Relaxed structures: P-4m2 Ga2AsP(100) [zincblende (110)] on P63mc InN(11-20)

3 cells of Ga2AsP(100) on 2 of InN(11-20), with [001] along [0001]; the film is strained by +4.5% and +2.9% in the plane and −1.5% along its normal. The learned potential PET-MAD placed the film on the substrate, for up to three pairs of terminations. DFT then relaxed up to 6 Å on each side of the interface, with the rest of the substrate held and the rest of the film rigid, and the same atoms of each slab alone.

The interface (18 As, 36 Ga, 52 In, 52 N and 18 P atoms), relaxed in r2SCAN+rVV10:
176
Lattice="5.723 0 0 0 12.2644 0 0 0 57.6" pbc="T T F"
N 0.712 1.997 6.574
N 3.573 4.13 6.578
N 0.712 8.13 6.574
N 3.573 10.263 6.578
In 2.737 2.245 6.824
In 5.599 3.882 6.827
In 2.737 8.377 6.824
In 5.599 10.014 6.827
In 0.01 0.993 8.327
In 2.872 5.137 8.329
In 0.01 7.125 8.327
In 2.872 11.269 8.329
N 3.57 1.031 8.372
N 0.709 5.1 8.373
N 3.57 7.163 8.372
N 0.709 11.232 8.373
N 0.695 2.032 10.128
N 3.556 4.099 10.129
N 0.695 8.164 10.128
N 3.556 10.231 10.129
In 2.865 2.053 10.166
In 0.003 4.077 10.167
In 2.865 8.185 10.166
In 0.003 10.209 10.167
In 0.011 1.022 11.908
N 3.566 1.022 11.908
N 0.705 5.11 11.908
In 2.872 5.11 11.908
In 0.011 7.154 11.908
N 3.566 7.154 11.908
N 0.705 11.242 11.908
In 2.872 11.242 11.908
N 0.705 2.044 13.678
In 2.872 2.044 13.678
In 0.011 4.088 13.678
N 3.566 4.088 13.678
N 0.705 8.176 13.678
In 2.872 8.176 13.678
In 0.011 10.22 13.678
N 3.566 10.22 13.678
In 0.011 1.022 15.448
N 3.566 1.022 15.448
N 0.705 5.11 15.448
In 2.872 5.11 15.448
In 0.011 7.154 15.448
N 3.566 7.154 15.448
N 0.705 11.242 15.448
In 2.872 11.242 15.448
N 0.705 2.044 17.218
In 2.872 2.044 17.218
In 0.011 4.088 17.218
N 3.566 4.088 17.218
N 0.705 8.176 17.218
In 2.872 8.176 17.218
In 0.011 10.22 17.218
N 3.566 10.22 17.218
In 0.011 1.022 18.989
N 3.566 1.022 18.989
N 0.705 5.11 18.989
In 2.872 5.11 18.989
In 0.011 7.154 18.989
N 3.566 7.154 18.989
N 0.705 11.242 18.989
In 2.872 11.242 18.989
N 0.705 2.044 20.759
In 2.872 2.044 20.759
In 0.011 4.088 20.759
N 3.566 4.088 20.759
N 0.705 8.176 20.759
In 2.872 8.176 20.759
In 0.011 10.22 20.759
N 3.566 10.22 20.759
In 0.011 1.022 22.529
N 3.566 1.022 22.529
N 0.705 5.11 22.529
In 2.872 5.11 22.529
In 0.011 7.154 22.529
N 3.566 7.154 22.529
N 0.705 11.242 22.529
In 2.872 11.242 22.529
In 2.87 2.011 24.285
N 0.711 2.053 24.277
N 3.583 4.049 24.304
In 0.029 4.101 24.299
N 0.725 8.208 24.292
In 2.888 8.205 24.285
In 5.689 10.221 24.277
N 3.526 10.257 24.34
In 0.016 0.961 25.987
N 0.766 5.198 26.043
In 2.925 5.173 26.006
N 3.648 7.168 25.991
N 3.568 0.909 26.072
In 0.101 7.236 26.083
N 0.593 11.173 26.1
In 2.743 11.126 26.165
N 0.818 2.137 27.556
In 3.003 2.208 27.627
In 0.066 4.202 27.781
N 3.634 4.218 27.857
N 3.304 10.016 27.94
In 5.417 10.44 27.919
In 3.486 7.78 28.064
N 0.03 8.259 28.1
Ga 0.859 1.756 29.417
Ga 3.024 5.356 29.351
P 1.015 8.04 29.508
Ga 2.43 10.083 29.67
P 0.774 11.759 29.83
P 1.085 4.015 30.063
As 3.86 1.738 31.318
Ga 5.394 7.88 31.521
As 3.944 5.84 31.587
As 3.865 9.873 31.621
Ga 5.253 3.781 31.818
Ga 5.19 11.945 31.779
Ga 2.434 1.72 33.404
Ga 2.357 5.828 33.479
P 1.015 7.855 33.489
Ga 2.335 9.878 33.519
P 1.046 11.949 33.537
P 1.076 3.751 33.583
As 3.888 1.721 35.423
Ga 5.329 3.76 35.423
As 3.888 5.809 35.423
Ga 5.329 7.848 35.423
As 3.888 9.897 35.423
Ga 5.329 11.936 35.423
P 1.024 3.78 37.349
P 1.024 7.868 37.349
P 1.024 11.956 37.349
Ga 2.377 1.743 37.351
Ga 2.377 5.831 37.351
Ga 2.377 9.919 37.351
As 3.888 1.721 39.278
Ga 5.329 3.76 39.278
As 3.888 5.809 39.278
Ga 5.329 7.848 39.278
As 3.888 9.897 39.278
Ga 5.329 11.936 39.278
Ga 2.377 1.743 41.206
P 1.024 3.78 41.205
Ga 2.377 5.831 41.206
P 1.024 7.868 41.205
Ga 2.377 9.919 41.206
P 1.024 11.956 41.205
As 3.888 1.721 43.133
Ga 5.329 3.76 43.133
As 3.888 5.809 43.133
Ga 5.329 7.848 43.133
As 3.888 9.897 43.133
Ga 5.329 11.936 43.133
Ga 2.377 1.743 45.061
P 1.024 3.78 45.059
Ga 2.377 5.831 45.061
P 1.024 7.868 45.059
Ga 2.377 9.919 45.061
P 1.024 11.956 45.059
As 3.856 1.74 47.011
Ga 5.311 3.784 46.968
As 3.856 5.828 47.011
Ga 5.311 7.872 46.968
As 3.856 9.916 47.011
Ga 5.311 11.96 46.968
P 1.031 3.786 48.899
P 1.031 7.874 48.899
P 1.031 11.962 48.899
Ga 2.377 1.742 49.012
Ga 2.377 5.83 49.012
Ga 2.377 9.918 49.012
Ga 4.912 3.787 50.366
Ga 4.912 7.875 50.366
Ga 4.912 11.963 50.366
As 3.748 1.742 51.067
As 3.748 5.83 51.067
As 3.748 9.918 51.067

The strained slab of P-4m2 Ga2AsP(100) [zincblende (110)] alone (18 As, 36 Ga and 18 P atoms), relaxed in r2SCAN+rVV10:
72
Lattice="5.723 0 0 0 12.2644 0 0 0 34.56" pbc="T T F"
P 0.934 3.726 6.525
P 0.933 7.814 6.525
P 0.933 11.902 6.525
Ga 2.037 1.682 7.047
Ga 2.036 5.77 7.047
Ga 2.035 9.858 7.048
As 3.952 1.682 8.527
Ga 5.378 3.727 8.519
As 3.952 5.77 8.527
Ga 5.378 7.815 8.52
As 3.951 9.858 8.528
Ga 5.378 11.902 8.519
Ga 2.405 1.683 10.478
P 1.049 3.727 10.481
Ga 2.405 5.771 10.478
P 1.049 7.815 10.481
Ga 2.405 9.86 10.479
P 1.049 11.903 10.481
As 3.925 1.68 12.405
Ga 5.366 3.719 12.404
As 3.925 5.768 12.405
Ga 5.366 7.807 12.404
As 3.925 9.856 12.405
Ga 5.366 11.895 12.404
Ga 2.415 1.702 14.332
P 1.061 3.739 14.331
Ga 2.415 5.79 14.332
P 1.061 7.827 14.331
Ga 2.415 9.879 14.332
P 1.061 11.916 14.331
As 3.925 1.68 16.259
Ga 5.366 3.719 16.259
As 3.925 5.768 16.259
Ga 5.366 7.807 16.259
As 3.925 9.856 16.259
Ga 5.366 11.895 16.259
Ga 2.415 1.702 18.187
P 1.061 3.739 18.186
Ga 2.415 5.79 18.187
P 1.061 7.827 18.186
Ga 2.415 9.879 18.187
P 1.061 11.916 18.186
As 3.925 1.68 20.114
Ga 5.366 3.719 20.114
As 3.925 5.768 20.114
Ga 5.366 7.807 20.114
As 3.925 9.856 20.114
Ga 5.366 11.895 20.114
Ga 2.415 1.702 22.042
P 1.061 3.739 22.041
Ga 2.415 5.79 22.042
P 1.061 7.827 22.041
Ga 2.415 9.879 22.042
P 1.061 11.916 22.041
Ga 5.348 3.743 23.949
Ga 5.348 7.831 23.949
Ga 5.348 11.919 23.949
As 3.893 1.699 23.992
As 3.893 5.787 23.992
As 3.893 9.875 23.992
P 1.068 3.745 25.88
P 1.068 7.833 25.88
P 1.068 11.921 25.88
Ga 2.414 1.701 25.993
Ga 2.414 5.79 25.993
Ga 2.414 9.878 25.993
Ga 4.949 3.746 27.347
Ga 4.949 7.834 27.347
Ga 4.949 11.922 27.347
As 3.786 1.701 28.049
As 3.786 5.79 28.049
As 3.786 9.878 28.049

The interface (18 As, 36 Ga, 52 In, 52 N and 18 P atoms), relaxed in r2SCAN+rVV10:
176
Lattice="5.723 0 0 0 12.2644 0 0 0 57.6" pbc="T T F"
N 0.712 1.997 6.599
N 3.573 4.13 6.602
N 0.712 8.13 6.599
N 3.573 10.263 6.602
In 2.737 2.245 6.849
In 2.737 8.377 6.849
In 5.599 3.882 6.852
In 5.599 10.014 6.852
In 0.01 0.993 8.352
N 3.57 1.031 8.397
N 0.709 5.1 8.397
In 2.872 5.137 8.354
In 0.01 7.125 8.352
N 3.57 7.163 8.397
N 0.709 11.232 8.397
In 2.872 11.269 8.354
N 0.695 2.032 10.153
In 2.865 2.053 10.191
In 0.003 4.077 10.192
N 3.556 4.099 10.154
N 0.695 8.164 10.153
In 2.865 8.185 10.191
In 0.003 10.209 10.192
N 3.556 10.231 10.154
In 0.011 1.022 11.933
N 3.566 1.022 11.933
N 0.705 5.11 11.933
In 2.872 5.11 11.933
In 0.011 7.154 11.933
N 3.566 7.154 11.933
N 0.705 11.242 11.933
In 2.872 11.242 11.933
N 0.705 2.044 13.703
In 2.872 2.044 13.703
In 0.011 4.088 13.703
N 3.566 4.088 13.703
N 0.705 8.176 13.703
In 2.872 8.176 13.703
In 0.011 10.22 13.703
N 3.566 10.22 13.703
In 0.011 1.022 15.473
N 3.566 1.022 15.473
N 0.705 5.11 15.473
In 2.872 5.11 15.473
In 0.011 7.154 15.473
N 3.566 7.154 15.473
N 0.705 11.242 15.473
In 2.872 11.242 15.473
N 0.705 2.044 17.243
In 2.872 2.044 17.243
In 0.011 4.088 17.243
N 3.566 4.088 17.243
N 0.705 8.176 17.243
In 2.872 8.176 17.243
In 0.011 10.22 17.243
N 3.566 10.22 17.243
In 0.011 1.022 19.013
N 3.566 1.022 19.013
N 0.705 5.11 19.013
In 2.872 5.11 19.013
In 0.011 7.154 19.013
N 3.566 7.154 19.013
N 0.705 11.242 19.013
In 2.872 11.242 19.013
N 0.705 2.044 20.784
In 2.872 2.044 20.784
In 0.011 4.088 20.784
N 3.566 4.088 20.784
N 0.705 8.176 20.784
In 2.872 8.176 20.784
In 0.011 10.22 20.784
N 3.566 10.22 20.784
In 0.011 1.022 22.554
N 3.566 1.022 22.554
N 0.705 5.11 22.554
In 2.872 5.11 22.554
In 0.011 7.154 22.554
N 3.566 7.154 22.554
N 0.705 11.242 22.554
In 2.872 11.242 22.554
N 0.672 2.092 24.311
In 2.834 2.111 24.261
In 5.712 4.134 24.309
In 2.863 8.103 24.336
N 3.57 10.137 24.278
In 0.009 10.167 24.303
N 3.544 4.15 24.412
N 0.696 8.126 24.383
N 3.487 0.967 25.935
In 5.621 1.006 25.987
In 2.846 11.207 25.96
N 0.693 11.272 26.015
N 0.732 5.137 26.057
In 0.026 7.187 26.229
N 3.573 7.178 26.174
In 2.888 5.105 26.268
In 2.6 1.715 27.721
In 0.088 4.022 27.755
N 0.48 1.889 27.881
N 3.5 3.671 27.915
N 0.755 8.351 27.931
In 2.889 8.353 27.851
N 3.641 10.434 27.86
In 0.194 10.608 27.993
As 3.259 11.792 29.159
Ga 5.339 1.137 29.479
Ga 0.062 8.519 29.708
As 3.832 3.321 29.82
As 3.873 7.079 29.883
Ga 5.445 5.197 29.965
P 0.928 1.052 31.53
Ga 2.339 11.31 31.453
Ga 2.193 3.115 31.613
P 1.14 9.187 31.674
P 1.057 5.213 31.844
Ga 2.454 7.187 31.821
As 3.853 11.268 33.448
Ga 5.31 1.028 33.516
As 3.85 3.062 33.486
Ga 5.341 9.257 33.54
Ga 5.276 5.101 33.63
As 3.972 7.189 33.664
P 1.018 1.045 35.473
Ga 2.371 3.096 35.475
P 1.018 5.133 35.473
Ga 2.371 7.185 35.475
P 1.018 9.222 35.473
Ga 2.371 11.273 35.475
Ga 5.322 1.025 37.401
As 3.882 3.074 37.402
Ga 5.322 5.113 37.401
As 3.882 7.162 37.402
Ga 5.322 9.201 37.401
As 3.882 11.251 37.402
P 1.018 1.045 39.328
Ga 2.371 3.096 39.33
P 1.018 5.133 39.328
Ga 2.371 7.185 39.33
P 1.018 9.222 39.328
Ga 2.371 11.273 39.33
Ga 5.322 1.025 41.257
As 3.882 3.074 41.257
Ga 5.322 5.113 41.257
As 3.882 7.162 41.257
Ga 5.322 9.201 41.257
As 3.882 11.251 41.257
P 1.018 1.045 43.183
Ga 2.371 3.096 43.185
P 1.018 5.133 43.183
Ga 2.371 7.185 43.185
P 1.018 9.222 43.183
Ga 2.371 11.273 43.185
Ga 5.322 1.025 45.112
As 3.882 3.074 45.112
Ga 5.322 5.113 45.112
As 3.882 7.162 45.112
Ga 5.322 9.201 45.112
As 3.882 11.251 45.112
P 1.001 1.038 47.035
Ga 2.364 3.082 47.036
P 1.001 5.126 47.035
Ga 2.364 7.17 47.036
P 1.001 9.214 47.035
Ga 2.364 11.258 47.036
Ga 5.327 1.04 49.002
As 3.902 3.083 48.985
Ga 5.327 5.128 49.002
As 3.902 7.171 48.985
Ga 5.327 9.216 49.002
As 3.902 11.259 48.985
Ga 2 3.083 50.483
Ga 2 7.171 50.483
Ga 2 11.259 50.483
P 0.886 1.04 51
P 0.886 5.128 51
P 0.886 9.216 51

The strained slab of P-4m2 Ga2AsP(100) [zincblende (110)] alone (18 As, 36 Ga and 18 P atoms), relaxed in r2SCAN+rVV10:
72
Lattice="5.723 0 0 0 12.2644 0 0 0 34.56" pbc="T T F"
As 3.728 3.057 6.518
As 3.728 7.145 6.519
As 3.727 11.233 6.518
Ga 4.882 1.012 7.232
Ga 4.882 5.101 7.233
Ga 4.882 9.189 7.233
Ga 2.347 3.059 8.572
Ga 2.347 7.148 8.573
Ga 2.346 11.236 8.572
P 1.005 1.016 8.681
P 1.006 5.104 8.682
P 1.005 9.192 8.681
Ga 5.284 1.016 10.617
As 3.829 3.06 10.57
Ga 5.283 5.104 10.617
As 3.83 7.149 10.57
Ga 5.284 9.192 10.617
As 3.829 11.237 10.57
P 0.989 1.017 12.522
Ga 2.342 3.068 12.524
P 0.989 5.105 12.522
Ga 2.342 7.156 12.524
P 0.989 9.193 12.522
Ga 2.342 11.245 12.524
Ga 5.293 0.997 14.45
As 3.853 3.046 14.451
Ga 5.293 5.085 14.45
As 3.853 7.134 14.451
Ga 5.293 9.173 14.45
As 3.853 11.222 14.451
P 0.989 1.017 16.377
Ga 2.342 3.068 16.379
P 0.989 5.105 16.377
Ga 2.342 7.156 16.379
P 0.989 9.193 16.377
Ga 2.342 11.245 16.379
Ga 5.293 0.997 18.305
As 3.853 3.046 18.306
Ga 5.293 5.085 18.305
As 3.853 7.134 18.306
Ga 5.293 9.173 18.305
As 3.853 11.222 18.306
P 0.989 1.017 20.232
Ga 2.342 3.068 20.234
P 0.989 5.105 20.232
Ga 2.342 7.156 20.234
P 0.989 9.193 20.232
Ga 2.342 11.245 20.234
Ga 5.293 0.997 22.16
As 3.853 3.046 22.161
Ga 5.293 5.085 22.16
As 3.853 7.134 22.161
Ga 5.293 9.173 22.16
As 3.853 11.222 22.161
P 0.972 1.009 24.084
Ga 2.334 3.054 24.085
P 0.972 5.097 24.084
Ga 2.334 7.142 24.085
P 0.972 9.185 24.084
Ga 2.334 11.23 24.085
As 3.872 3.055 26.034
As 3.872 7.143 26.034
As 3.872 11.231 26.034
Ga 5.298 1.012 26.05
Ga 5.298 5.1 26.05
Ga 5.298 9.188 26.05
Ga 1.971 3.055 27.531
Ga 1.971 7.143 27.531
Ga 1.971 11.231 27.531
P 0.856 1.012 28.049
P 0.856 5.1 28.049
P 0.856 9.188 28.049
